Relaxed structures: amorphous Zr39La32Ti29 oxide

A learned potential made each cell by melting and quenching, and DFT then relaxed it at 0 K.

A cell of the glass, with its volume free (La12O66Ti10Zr14), relaxed in r2SCAN+rVV10:
102
Lattice="11.1163 0 0 0 11.1163 0 0 0 11.1163" pbc="T T T"
O 3.65 7.323 0.138
La 9.347 3.455 0.241
O 6.904 2.14 0.56
Zr 1.787 3.032 0.831
O 3.947 10.548 0.818
O 4.008 2.588 1.241
O 9.771 10.54 1.205
Zr 0.007 8.737 1.269
O 1.949 0.893 1.38
Ti 2.85 6.231 1.405
Zr 5.744 3.721 1.472
O 1.129 7.016 1.503
Zr 7.817 0.308 1.653
O 6.359 7.422 1.749
Zr 8.137 6.423 1.767
O 0.084 2.799 1.878
O 7.629 4.435 1.981
O 9.426 7.933 2.028
O 10.008 5.327 2.13
O 1.918 4.726 2.21
O 4.496 5.366 2.179
Zr 3.872 0.863 2.321
O 8.87 1.731 2.483
O 5.85 0.354 2.566
La 0.02 0.753 2.949
Ti 0.408 5.758 3.008
O 3.249 7.266 3
O 0.616 9.565 3.031
O 7.67 9.963 3.097
Ti 5.11 6.998 3.205
O 2.758 2.145 3.644
O 5.604 3.246 3.56
La 9.23 3.727 3.772
O 5.195 8.709 4.044
O 8.062 6.342 4.089
Ti 6.128 10.252 4.091
La 3.27 4.44 4.159
O 0.249 7.116 4.19
O 3.69 10.925 4.201
O 0.409 4.432 4.313
La 9.453 8.666 4.319
O 5.16 5.978 4.652
La 2.172 8.608 4.704
O 9.741 11.061 4.926
O 1.225 0.65 5.228
Ti 2.969 1.155 5.223
O 6.079 0.683 5.341
O 8.09 2.408 5.331
Zr 6.038 2.81 5.386
O 7.359 9.671 5.579
O 2.48 6.096 5.724
O 4.046 2.856 5.916
Ti 7.98 6.107 5.946
O 9.333 4.73 5.972
Zr 8.09 0.479 6.119
O 9.028 7.577 6.326
O 6.776 4.398 6.494
O 0.612 9.142 6.451
Zr 11.03 11.006 6.605
La 0.488 5.169 6.693
O 6.653 7.251 6.766
La 4.424 6.658 6.872
O 3.48 8.868 6.897
O 3.289 0.695 7.036
O 9.989 1.752 7.082
Ti 7.648 8.733 7.283
O 9.062 10.27 7.429
Zr 8.556 3.396 7.451
O 1.497 3.132 7.626
O 7.318 1.602 7.667
Zr 4.4 10.392 7.866
O 6.266 9.71 8.132
O 8.342 5.716 8.17
O 10.955 6.763 8.291
La 3.633 2.72 8.393
O 10.141 3.894 8.55
O 4.77 4.822 8.538
O 0.399 0.048 8.574
O 2.734 6.56 8.696
La 1.427 8.474 8.701
Zr 0.183 2.221 8.844
O 8.341 8.272 9.012
O 5.08 0.993 9.186
O 7.42 3.459 9.349
Zr 6.697 5.375 9.32
Ti 9.475 6.861 9.334
O 5.497 7.109 9.427
O 3.401 9.862 9.505
Zr 6.961 1.415 9.724
Ti 3.887 5.944 9.936
La 9.579 10.286 9.866
O 9.275 1.509 9.966
O 2.199 1.595 10.031
O 0.433 3.384 10.536
O 10.475 8.065 10.459
O 8.443 5.951 10.808
O 7.298 10.717 10.817
Ti 2.487 11.034 10.846
La 5.477 8.902 10.896
O 1.12 9.858 10.947
O 2.863 4.823 10.984
O 5.668 4.921 11.004

A cell of the glass, with its volume free (La10O63Ti10Zr14), relaxed in r2SCAN+rVV10:
97
Lattice="10.8858 0 0 0 10.8858 0 0 0 10.8858" pbc="T T T"
Ti 1.811 1.452 0.123
La 9.661 4.261 0.07
O 3.005 9.224 0.439
Zr 8.952 8.72 0.738
O 2.842 2.991 0.777
Ti 8.227 1.053 0.903
La 1.52 7.426 0.913
O 3.184 5.431 1.035
La 6.147 5.993 0.971
Zr 4.835 2.191 1.065
Zr 4.767 9.46 1.528
O 6.561 1.136 1.595
O 1.375 0.668 1.667
O 5.783 3.859 1.723
O 7.088 8.715 1.824
O 9.286 10.528 1.779
O 10.048 7.503 1.862
O 4.451 7.553 1.937
O 0.423 5.05 1.962
O 8.388 5.215 1.966
O 3.987 0.421 2.108
O 9.013 2.288 2.105
Zr 2.204 4.133 2.435
Ti 2.692 1.041 3.248
O 3.86 2.678 3.173
Zr 9.812 5.952 3.203
O 1.53 7.799 3.286
La 10.446 1.018 3.355
O 1.397 2.466 3.408
La 7.251 3.184 3.384
Ti 6.723 8.433 3.575
O 5.192 9.385 3.694
O 6.318 6.695 3.777
O 2.783 5.179 4.045
O 1.513 10.477 4.08
La 3.732 7.354 4.279
Ti 0.407 8.802 4.319
O 9.729 7.724 4.468
O 8.302 5.124 4.643
O 0.041 4.977 4.721
O 5.594 4.36 4.842
O 6.062 1.685 4.854
O 3.464 0.84 5.043
O 7.328 9.046 5.133
O 9.839 10.287 5.089
Zr 4.368 2.785 5.268
Ti 6.576 5.675 5.496
O 9.259 2.418 5.744
Ti 1.754 4.925 5.665
O 1.027 8.641 5.944
O 3.696 9.013 6.031
La 5.659 10.585 6.014
O 2.492 3.351 6.091
O 5.331 6.78 6.236
Zr 2.234 10.454 6.173
Zr 8.938 8.682 6.306
Zr 9.486 4.654 6.354
Ti 9.557 0.763 6.528
O 2.582 6.378 6.504
O 0.634 0.802 6.568
O 9.434 6.691 6.966
O 8.021 10.643 7.028
O 0.556 4.847 7.132
O 7.39 5.051 7.077
O 5.035 2.733 7.225
Zr 4.034 7.307 7.711
O 3.37 0.415 7.756
O 7.512 8.203 7.753
O 10.244 9.278 7.845
La 0.814 2.686 8.068
La 0.604 7.061 8.171
O 9.712 1.241 8.316
O 9.424 3.941 8.286
O 5.043 8.948 8.323
O 5.972 0.619 8.546
La 7.305 2.878 8.527
O 2.494 8.41 8.632
Ti 4.316 1.96 8.724
Zr 8.111 6.444 8.788
O 2.886 3.179 9.025
Zr 6.874 9.71 9.057
O 4.215 5.953 9.268
Zr 10.434 10.472 9.366
Zr 3.56 9.967 9.503
O 1.444 0.196 9.579
O 9.811 6.388 9.758
O 1.518 5.558 9.898
O 5.327 2.869 10.035
O 7.344 5.027 9.985
Ti 3.073 4.772 10.155
O 7.546 7.86 10.289
O 8.471 10.45 10.264
O 3.698 0.973 10.416
O 8.313 2.296 10.507
O 0.411 2.482 10.51
O 10.759 8.886 10.593
O 5.487 9.812 10.608

A cell of the glass, with its volume free (La12O64Ti10Zr13), relaxed in r2SCAN+rVV10:
99
Lattice="11.0792 0 0 0 11.0792 0 0 0 11.0792" pbc="T T T"
O 9.721 5.422 0.159
La 7.067 8.96 0.357
La 11.014 9.85 0.375
O 3.525 2.812 0.502
O 0.112 7.54 0.452
O 7.127 6.585 0.629
O 6.562 3.749 0.704
O 4.234 5.537 0.687
O 1.451 5.038 0.824
O 2.644 10.535 0.903
O 5.203 10.708 1.184
Ti 3.908 9.085 1.279
O 8.828 9.815 1.351
O 7.748 1.612 1.637
Zr 3.019 4.24 1.846
O 2.487 8.038 1.823
Zr 5.713 6.049 2.064
O 5.384 8.051 2.121
O 10.795 3.454 2.301
La 10.804 5.909 2.272
O 0.339 10.166 2.624
O 5.206 1.906 2.841
Zr 6.841 3.083 2.922
O 7.475 5.028 2.913
O 2.551 2.627 3.025
O 4.75 4.352 2.991
Ti 5.131 0.074 3.059
La 8.943 0.024 3.182
O 3.763 9.878 3.355
O 1.716 5.084 3.483
Zr 1.742 9.132 3.463
O 6.581 10.431 3.73
Zr 0.69 2.894 3.984
O 0.348 7.76 4.036
O 8.015 2.049 4.237
O 10.741 1.21 4.268
O 5.769 6.39 4.28
O 9.55 6.066 4.385
Zr 4.032 2.768 4.511
Ti 7.643 6.098 4.518
O 7.875 7.962 4.611
O 4.507 0.766 4.947
O 2.951 7.577 4.928
Ti 9.772 7.944 4.905
La 5.344 8.548 4.906
Ti 2.303 5.883 5.047
O 9.657 9.828 5.134
O 5.952 3.273 5.208
O 1.573 10.259 5.347
O 2.339 1.999 5.476
O 3.464 4.557 5.649
O 0.163 3.731 5.666
Ti 3.07 0.131 6.018
Zr 10.835 0.226 6.011
Zr 7.287 1.991 6.127
O 7.635 5.452 6.158
O 1.241 5.985 6.465
O 9.978 7.632 6.648
O 3.875 9.638 6.725
O 8.872 0.659 6.879
La 9.926 5.187 7
La 5.48 5.273 6.988
O 6.141 0.694 7.204
O 5.883 7.818 7.175
La 1.435 8.237 7.21
O 8.17 3.161 7.431
O 0.141 1.529 7.522
La 1.977 3.317 7.527
O 2.466 0.619 7.607
O 10.94 10.026 7.643
La 8.611 9.273 7.775
O 4.421 3.317 8.035
O 3.303 7.359 8.365
Zr 4.654 8.8 8.459
Zr 9.45 1.949 8.561
O 10.727 3.642 8.748
Ti 1.048 0.229 8.851
Ti 6.062 0.422 8.949
O 0.385 6.749 8.947
O 8.661 6.173 8.987
O 6.585 9.654 9.118
O 6.017 5.094 9.338
O 4.35 10.843 9.318
O 2.675 4.585 9.523
O 1.547 9.715 9.509
O 7.797 0.855 9.649
O 1.969 1.543 9.942
O 9.286 8.646 9.904
O 10.59 0.79 9.959
Zr 4.492 3.874 9.953
Ti 10.11 6.956 10.072
O 5.532 1.837 10.233
O 8.655 3.134 10.314
Zr 7.776 5.118 10.447
La 2.367 6.785 10.507
O 4.347 8.458 10.687
Zr 3.596 0.815 10.93
La 0.232 3.286 10.961
Ti 7.294 2.128 11.066

A cell of the glass, with its volume free (La10O63Ti10Zr14), relaxed in r2SCAN+rVV10:
97
Lattice="10.9014 0 0 0 10.9014 0 0 0 10.9014" pbc="T T T"
O 1.023 10.734 0.003
O 5.225 10.804 0.134
O 1.306 3.014 0.169
O 0.458 8.197 0.174
O 3.059 8.365 0.159
O 9.156 9.404 0.497
Zr 8.418 5.295 0.559
O 1.719 5.735 0.613
O 4.743 6.067 0.696
O 6.748 1.897 1.244
Ti 2.099 7.312 1.401
O 9.659 0.933 1.591
Zr 10.893 9.816 1.645
O 3.944 1.743 1.722
Ti 5.343 0.574 1.81
La 2.826 3.962 1.98
O 7.134 5.795 2.228
O 9.618 6.028 2.173
O 5.549 8.069 2.201
La 7.833 8.322 2.331
Ti 8.191 1.51 2.435
Ti 5.278 6.048 2.587
O 3.243 6.618 2.695
O 0.946 8.042 2.656
O 8.562 3.433 2.781
O 6.951 10.88 2.799
O 5.07 4.277 2.859
O 4.228 10.251 2.864
O 1.67 2.46 3.078
O 9.615 9.365 3.219
O 0.874 10.703 3.307
O 1.222 5.331 3.553
Ti 8.202 5.027 3.7
Zr 10.656 6.732 3.888
La 2.874 0.869 4.105
Zr 4.795 8.7 4.084
La 10.724 2.902 4.153
O 8.706 1.119 4.256
O 5.036 6.529 4.345
O 8.445 6.971 4.285
O 5.662 1.8 4.409
O 6.773 9 4.606
Ti 5.346 3.532 4.836
O 3.499 3.901 4.782
O 9.758 4.962 4.814
Zr 2.835 5.911 4.802
O 7.006 4.518 4.936
Zr 10.456 10.296 4.852
Zr 6.908 0.159 5.018
O 3.323 7.996 5.425
O 10.339 8.288 5.484
O 4.805 10.344 5.465
O 0.277 1.16 5.689
O 1.034 6.522 5.814
O 8.605 10.121 6.012
O 0.995 3.751 6.058
Zr 8.181 7.981 6.07
O 1.264 9.841 6.166
O 2.886 1.202 6.489
O 5.394 3.513 6.688
O 3.541 5.686 6.724
O 6.401 7.199 6.693
Ti 1.04 8.146 6.785
Zr 10.555 4.911 6.949
O 6.659 0.446 7.147
O 9.036 6.448 7.093
Zr 4.406 7.415 7.21
Ti 1.123 0.705 7.301
Zr 4.395 0.015 7.411
La 2.967 3.514 7.386
La 7.166 4.96 7.399
O 9.117 3.745 7.595
Ti 8.397 10.697 7.908
O 10.251 0.182 8.045
O 2.457 7.866 8.037
O 4.826 9.155 8.34
O 0.061 8.39 8.413
O 8.209 8.962 8.402
O 1.013 4.944 8.496
O 2.445 10.572 8.547
O 1.257 2.013 8.555
O 4.477 1.515 8.697
O 5.076 6.375 8.92
O 8.154 0.743 9.466
Zr 1.701 8.984 9.617
La 6.378 2.01 9.855
Zr 9.4 8.081 9.924
O 4.002 3.679 10.081
O 6.841 4.439 10.118
La 10.261 1.52 10.169
Ti 5.086 5.078 10.183
O 9.821 6.115 10.18
Zr 0.465 4.701 10.349
La 2.871 1.328 10.449
La 5.411 8.371 10.55
O 7.644 7.238 10.834
O 9.563 3.709 10.854

A cell of the glass, with its volume free (La12O64Ti10Zr13), relaxed in r2SCAN+rVV10:
99
Lattice="10.9699 0 0 0 10.9699 0 0 0 10.9699" pbc="T T T"
O 2.78 3.051 0.048
O 9.086 0.826 0.066
Zr 4.394 7.386 0.194
O 5.708 3.462 0.349
La 7.542 5.555 0.367
La 1.568 9.131 0.396
O 0.242 2.177 0.54
O 3.362 5.526 0.573
O 0.235 7.089 0.59
O 6.286 7.766 0.671
Zr 4.56 0.027 0.91
O 6.582 0.15 0.909
O 8.691 7.515 1.564
Zr 9.627 1.642 1.835
O 3.248 7.877 1.809
O 4.121 1.704 1.903
O 1.156 4.311 1.958
O 5.977 5.316 2.122
Zr 2.138 2.535 2.193
Ti 10.369 7.532 2.217
O 2.656 10.437 2.234
O 0.129 9.268 2.291
O 7.307 2.29 2.639
Zr 5.475 3.388 2.566
O 5.312 9.889 2.614
O 0.534 1.08 2.704
O 9.619 3.378 2.883
O 8.899 0.067 2.992
O 3.546 3.782 3.015
La 2.797 5.926 2.987
Zr 6.791 0.306 3.102
La 6.788 7.294 3.316
O 0.108 6.253 3.377
Ti 1.146 10.505 3.413
Ti 0.005 4.316 3.597
Zr 3.831 9.115 3.728
O 8.189 5.597 4.027
O 4.584 7.348 4.06
O 1.235 3.127 4.178
O 9.359 8.133 4.176
O 1.876 8.612 4.216
O 5.529 1.319 4.344
O 7.242 9.706 4.407
O 5.811 4.152 4.542
Ti 9.137 9.848 4.66
O 2.318 0.307 4.841
La 8.003 3.308 4.998
O 10.929 10.516 4.951
O 10.25 4.466 5.374
O 2.093 5.68 5.358
Zr 9.164 6.367 5.546
O 4.415 9.84 5.547
O 8.384 1.057 5.697
Zr 4.157 0.964 5.786
Zr 1.66 7.532 5.861
O 3.544 2.97 6.095
Ti 5.052 4 6.188
O 7.428 7.32 6.26
Ti 1.147 10.877 6.447
O 10.798 7.158 6.55
O 9.027 9.699 6.542
La 1.27 3.904 6.63
La 6.564 9.522 6.696
O 6.35 2.99 6.837
O 8.353 5.133 7.046
O 3.266 7.599 7.037
O 5.075 5.592 7.136
O 1.378 9.302 7.218
Ti 8.969 0.539 7.29
O 5.228 0.48 7.41
O 2.566 0.772 7.401
O 10.82 0.613 7.594
Zr 6.818 6.366 8.026
Ti 3.65 6.362 8.322
O 8.994 2.327 8.353
O 2.408 5.127 8.425
O 5.618 8.142 8.36
La 3.65 9.629 8.411
O 10.622 5.163 8.49
O 7.733 10.872 8.536
Ti 9.069 4.172 8.725
La 10.443 7.685 8.77
O 0.966 2.631 8.937
O 4.329 3.267 8.914
La 6.4 1.988 9.051
O 7.268 4.598 9.178
Zr 2.841 1.874 9.273
O 8.255 7.308 9.332
O 2.832 7.553 9.612
O 5.069 5.896 9.727
Zr 10.79 1 9.843
O 4.478 0.799 9.972
O 10.402 9.733 9.958
O 1.744 0.256 10.101
Ti 4.295 4.235 10.539
O 9.396 4.25 10.576
La 0.831 4.592 10.586
O 3.978 9.391 10.778
La 7.995 9.516 10.764

A cell of the glass, with its volume free (La12O66Ti10Zr14), relaxed in r2SCAN+rVV10:
102
Lattice="11.1807 0 0 0 11.1807 0 0 0 11.1807" pbc="T T T"
O 6.113 0.253 0.219
O 3.478 1.977 0.169
O 3.224 5.635 0.469
O 9.582 7.241 0.491
O 6.268 6.388 0.613
O 7.338 8.836 0.693
O 8.904 10.958 0.662
Zr 4.15 0.255 0.829
O 6.598 3.471 0.754
O 4.3 9.108 1.251
La 4.319 3.946 1.44
Ti 5.905 7.99 1.384
O 1.926 7.866 1.492
La 8.1 1.712 1.675
O 9.363 3.775 1.702
O 1.304 4.119 1.651
Ti 1.703 5.933 1.718
O 10.851 1.44 1.907
O 0.115 9.891 1.931
La 9.09 9.091 2.265
La 7.798 5.392 2.394
O 2.451 0.086 2.482
O 4.789 1.215 2.553
Ti 0.492 0.196 2.913
O 6.549 7.646 3.024
O 3.099 5.979 3.076
O 5.858 4.55 3.21
O 7.44 10.881 3.201
O 0.51 6.127 3.412
La 2.888 8.78 3.365
La 11.108 3.536 3.486
O 3.408 3.295 3.64
Ti 3.074 1.505 3.713
Ti 5.84 0.317 3.913
O 9.156 7.504 4.026
O 4.75 10.018 4.066
O 6.739 2.09 4.194
O 1.291 1.528 4.294
O 9.326 4.955 4.265
O 10.652 10.832 4.35
O 9.567 2.472 4.849
Zr 5.311 3.458 4.791
Ti 2.595 5.632 4.837
Ti 10.432 6.513 4.838
O 4.174 1.251 5.082
La 8.562 0.436 5.273
O 2.629 7.376 5.318
O 2.288 10.167 5.312
La 7.112 7.552 5.546
O 4.103 5.06 5.673
O 1.027 5.054 5.809
O 6.217 0.088 5.853
O 6.785 4.717 5.873
Zr 8.694 3.898 6.028
Zr 0.834 0.258 6.098
O 11.064 7.825 6.066
Zr 4.179 10.417 6.182
O 8.449 9.262 6.306
O 5.392 8.789 6.437
O 9.575 5.755 6.573
O 5.09 3.026 6.931
O 10.122 0.329 7.004
O 7.927 2.195 7.012
Zr 1.728 8.056 7.041
O 1.779 1.515 7.135
O 0.716 9.793 7.492
Zr 6.104 1.333 7.585
O 10.089 3.332 7.619
Zr 5.215 4.992 7.601
Zr 9.915 9.335 7.62
Zr 11.174 5.025 7.749
O 3.252 9.215 7.667
O 6.331 6.755 7.766
O 4.367 0.358 7.853
O 3.7 6.48 7.881
Zr 4.885 8.173 8.328
O 1.07 6.753 8.467
Zr 9.397 1.498 8.559
O 7.482 0.396 8.715
La 3.047 2.194 8.912
O 6.896 4.608 9.025
O 9.568 7.92 8.981
O 1.428 4.167 9.052
O 4.117 4.383 9.268
O 9.57 10.55 9.334
O 5.597 2.16 9.431
O 10.041 5.453 9.536
O 6.438 8.861 9.458
O 11.097 1.719 9.74
Zr 2.673 5.759 9.667
La 7.72 6.715 9.806
O 3.574 7.768 10.035
Ti 6.838 3.193 10.15
O 8.522 2.435 10.286
Ti 10.788 7.159 10.331
O 0.802 8.651 10.418
Zr 7.507 10.396 10.39
O 2.622 10.552 10.879
La 0.078 10.913 10.902
La 10.886 3.718 10.992
O 0.872 5.984 11.09
Ti 2.568 8.734 11.164
